Relaxed surfaces of Sr3GaSb3 (P21/c)

Miller indices refer to the conventional cell with roughly a = 11.7 Å, b = 14.5 Å, c = 13.5 Å, beta = 125.0°. A slab's termination, or an adsorbate's site, needn't be the most stable one. Unless it was free, the lattice is the bulk crystal's, which may come from another functional.

A (230) slab (24 Ga, 72 Sb and 72 Sr atoms), relaxed in r2SCAN+rVV10 with the first 100 atoms held:
168
Lattice="13.4861 0 0 6.7075 40.9149 0 0 0 27.7571" pbc="T T F"
Sb 8.58 6.745 11.445
Sr 5.216 13.599 11.413
Sb 12.106 30.687 11.423
Sr 18.152 34.165 11.396
Sb 18.099 37.508 11.444
Sr 11.984 6.285 11.49
Sb 4.962 10.216 11.49
Sr 15.159 10.695 11.483
Sr 12.24 27.342 11.55
Sr 8.768 30.595 11.47
Sb 12.146 3.075 11.631
Sb 5.386 3.611 11.623
Sb 15.201 13.995 11.595
Sb 11.625 16.85 11.569
Sb 8.076 20.237 11.645
Sr 11.413 20.284 11.552
Sr 4.678 20.685 11.553
Sb 14.802 20.773 11.636
Sr 8.234 23.637 11.605
Sb 4.95 24.001 11.636
Sb 8.814 27.077 11.647
Sr 5.497 27.35 11.559
Sb 11.356 37.686 11.62
Sb 15.22 40.762 11.631
Sr 5.228 0.211 11.662
Sr 8.784 3.163 11.714
Sr 2.049 3.564 11.715
Sb 1.837 6.998 11.698
Sb 11.748 9.853 11.672
Sr 7.93 37.422 11.717
Sr 14.673 37.413 11.708
Sr 11.789 13.153 11.784
Sb 8.5 13.632 11.777
Sb 4.882 17.104 11.822
Sr 14.965 17.563 11.777
Sb 15.557 27.255 11.823
Sb 8.064 34.076 11.844
Sr 11.402 34.168 11.797
Sr 8.246 10.249 11.854
Sr 15.504 30.598 11.871
Sb 11.736 23.821 12
Sb 5.379 30.681 11.959
Sr 18.508 40.757 12.11
Sr 5.241 6.956 12.158
Ga 13.514 8.468 13.238
Ga 10.005 15.319 13.262
Ga 6.691 18.652 13.283
Ga 16.931 25.496 13.315
Ga 3.262 15.419 13.362
Ga 13.502 22.263 13.394
Ga 10.188 25.595 13.414
Ga 6.679 32.447 13.439
Sr 14.953 33.959 14.519
Sr 1.685 0.158 14.566
Sb 14.814 10.234 14.718
Sb 8.457 17.094 14.676
Sb 12.129 6.838 14.832
Sr 4.69 10.317 14.805
Sr 11.947 30.665 14.823
Sr 8.792 6.746 14.88
Sb 4.636 13.66 14.853
Sr 5.229 23.352 14.9
Sb 15.311 23.811 14.855
Sb 11.693 27.282 14.899
Sr 8.404 27.762 14.892
Sb 4.974 0.153 15.046
Sr 5.521 3.502 14.968
Sr 12.264 3.493 14.959
Sb 11.379 13.837 15.029
Sb 15.243 16.914 15.04
Sb 5.391 20.142 15.04
Sb 12.118 20.678 15.032
Sb 8.446 31.062 15.004
Sb 18.356 33.917 14.979
Sr 18.145 37.351 14.962
Sb 8.047 37.84 15.046
Sr 11.409 37.752 14.963
Sr 14.966 40.704 15.014
Sb 8.838 3.229 15.057
Sr 7.954 13.573 15.127
Sr 14.697 13.564 15.118
Sr 11.959 17.278 15.072
Sr 15.515 20.229 15.123
Sr 8.78 20.63 15.124
Sb 8.568 24.065 15.107
Sb 4.993 26.92 15.082
Sb 14.807 37.304 15.054
Sb 2.095 3.406 15.233
Sr 11.425 10.32 15.206
Sr 5.034 30.22 15.194
Sb 15.232 30.699 15.187
Sb 11.613 34.17 15.231
Sr 8.21 34.63 15.186
Sr 2.041 6.75 15.281
Sb 8.088 10.228 15.254
Sr 14.977 27.316 15.263
Sb 5.403 6.833 15.368
Sb 18.467 40.887 15.41
Sr 5.046 16.909 15.52
Sr 11.972 24.022 15.567
Sr 1.62 0.03 7.74
Sr 8.37 6.92 7.708
Sb 8.042 3.649 8.144
Sb 5.591 13.711 8.144
Sb 11.591 40.675 8.085
Sb 1.299 3.219 8.167
Sb 11.666 6.905 8.199
Sb 2.124 9.916 8.162
Sr 5.535 10.442 8.232
Sb 11.678 0.052 8.333
Sr 11.402 3.59 8.296
Sr 1.451 6.589 8.341
Sr 12.299 10.217 8.259
Sr 2.358 13.286 8.269
Sr 8.185 0.402 8.417
Sr 4.665 3.204 8.366
Sb 8.875 10.121 8.396
Sb 12.339 13.653 8.353
Sb 4.998 6.764 8.487
Sr 8.801 13.337 8.496
Ga 10.358 39.221 9.812
Ga 13.453 1.595 9.874
Ga 6.778 5.205 9.932
Ga 10.185 8.379 9.909
Ga 16.95 39.283 9.904
Ga 3.502 8.52 9.977
Ga 13.247 15.276 10.082
Sr 8.14 16.887 11.028
Sr 15.135 24.018 11.189
Sb 14.74 33.892 11.246
Sb 8.386 40.781 11.169
Ga 6.942 25.642 16.598
Ga 3.465 1.647 16.737
Ga 16.694 32.403 16.692
Ga 13.399 35.699 16.743
Ga 10.217 1.716 16.839
Ga 7.075 8.407 16.798
Ga 10.001 32.542 16.763
Ga 6.72 39.345 16.833
Sr 11.965 6.616 18.163
Sr 11.385 27.575 18.18
Sb 15.184 34.15 18.187
Sr 12.019 40.438 18.238
Sr 8.398 3.893 18.258
Sb 7.852 27.255 18.33
Sb 11.305 30.786 18.28
Sr 18.725 34.36 18.336
Sr 15.499 37.722 18.321
Sb 8.538 40.875 18.288
Sb 11.665 3.343 18.418
Sr 17.845 27.662 18.408
Sr 14.654 30.519 18.443
Sr 7.884 30.713 18.41
Sr 8.758 37.323 18.381
Sb 8.599 0.209 18.497
Sb 14.607 27.238 18.544
Sb 18.067 31.013 18.518
Sb 8.51 34.005 18.483
Sb 12.125 37.215 18.542
Sb 18.864 37.741 18.527
Sr 1.493 3.481 18.555
Sr 4.89 6.267 18.589
Sb 1.687 6.717 18.608
Sb 8.407 7.154 18.559
Sb 4.939 2.865 18.697
Sr 11.804 33.981 18.981
Sr 11.923 0.112 19.079
Ga 7.02 1.887 20.291

A (10-2) slab (16 Ga, 48 Sb and 48 Sr atoms), relaxed in r2SCAN+rVV10:
112
Lattice="14.5054 0 0 0 19.2343 0 0 0 29.0779" pbc="T T F"
Ga 3.652 8.281 8.393
Ga 3.601 17.898 8.393
Sb 3.699 1.071 8.842
Sb 3.553 10.688 8.842
Sr 0.981 3.294 9.191
Sr 6.191 3.658 9.213
Sb 3.397 5.944 9.219
Sr 6.271 12.911 9.191
Sr 1.062 13.275 9.213
Sb 3.856 15.561 9.219
Sb 13.283 1.028 9.268
Sb 8.475 10.645 9.268
Sr 11.277 3.526 9.47
Sr 10.481 13.143 9.47
Sb 8.663 1.472 9.556
Sr 0.75 8.775 9.574
Sb 13.095 11.089 9.556
Sr 6.503 18.393 9.574
Sb 8.778 5.786 9.782
Sb 13.435 6.102 9.772
Sr 6.532 8.209 9.755
Sb 12.98 15.403 9.782
Sb 8.323 15.719 9.772
Sr 0.721 17.827 9.755
Sr 10.876 8.514 9.919
Sr 10.882 18.131 9.919
Ga 1.134 5.994 11.212
Ga 6.119 15.611 11.212
Ga 8.631 3.555 11.273
Ga 13.127 13.172 11.273
Sr 3.7 1.286 12.385
Sr 3.553 10.903 12.385
Sr 13.489 1.329 12.548
Sb 1.405 3.721 12.509
Sr 8.269 10.947 12.548
Sb 5.848 13.338 12.509
Sb 6.261 3.471 12.553
Sb 0.992 13.088 12.553
Sr 4.05 5.778 12.674
Sr 3.203 15.395 12.674
Sr 8.213 0.808 12.877
Sb 1.401 8.114 12.899
Sb 5.89 8.53 12.927
Sr 13.545 10.425 12.877
Sb 5.852 17.731 12.899
Sb 1.363 18.147 12.927
Sb 10.753 3.514 13.001
Sb 11.005 13.131 13.001
Sr 12.999 5.988 13.221
Sr 8.349 6.232 13.189
Sr 8.759 15.605 13.221
Sr 13.409 15.85 13.189
Sb 10.728 8.582 13.268
Sb 11.03 18.199 13.268
Ga 3.661 8.369 14.476
Ga 3.591 17.986 14.476
Ga 10.844 1.273 14.602
Ga 10.914 10.89 14.602
Sb 3.777 1.06 15.81
Sb 3.475 10.677 15.81
Sr 6.157 3.41 15.888
Sr 1.506 3.654 15.857
Sr 1.096 13.027 15.888
Sr 5.746 13.271 15.857
Sb 3.752 6.129 16.077
Sb 3.501 15.746 16.077
Sb 8.616 1.112 16.15
Sb 13.105 1.528 16.179
Sr 6.293 8.834 16.201
Sb 13.142 10.729 16.15
Sb 8.653 11.146 16.179
Sr 0.96 18.452 16.201
Sr 10.455 3.864 16.404
Sr 11.303 13.481 16.404
Sb 8.244 6.171 16.525
Sr 1.017 8.313 16.53
Sb 13.514 15.788 16.525
Sr 6.236 17.93 16.53
Sb 13.101 5.921 16.569
Sb 8.657 15.538 16.569
Sr 10.806 8.356 16.693
Sr 10.952 17.973 16.693
Ga 5.874 6.087 17.805
Ga 1.378 15.704 17.805
Ga 13.372 3.648 17.866
Ga 8.386 13.265 17.866
Sr 3.63 1.128 19.158
Sr 3.623 10.745 19.158
Sr 7.973 1.433 19.323
Sb 1.07 3.541 19.305
Sb 5.728 3.856 19.296
Sr 13.785 11.05 19.323
Sb 6.183 13.158 19.305
Sb 1.525 13.473 19.296
Sr 13.756 0.867 19.504
Sb 5.842 8.17 19.522
Sr 8.002 10.484 19.504
Sb 1.411 17.787 19.522
Sr 3.228 6.116 19.608
Sr 4.024 15.734 19.608
Sb 1.222 8.614 19.81
Sb 6.03 18.231 19.81
Sb 11.108 3.698 19.859
Sr 8.315 5.984 19.865
Sr 13.524 6.348 19.887
Sb 10.65 13.315 19.859
Sr 13.443 15.601 19.865
Sr 8.234 15.965 19.887
Sb 10.806 8.571 20.236
Sb 10.952 18.188 20.236
Ga 10.854 1.361 20.685
Ga 10.904 10.978 20.685
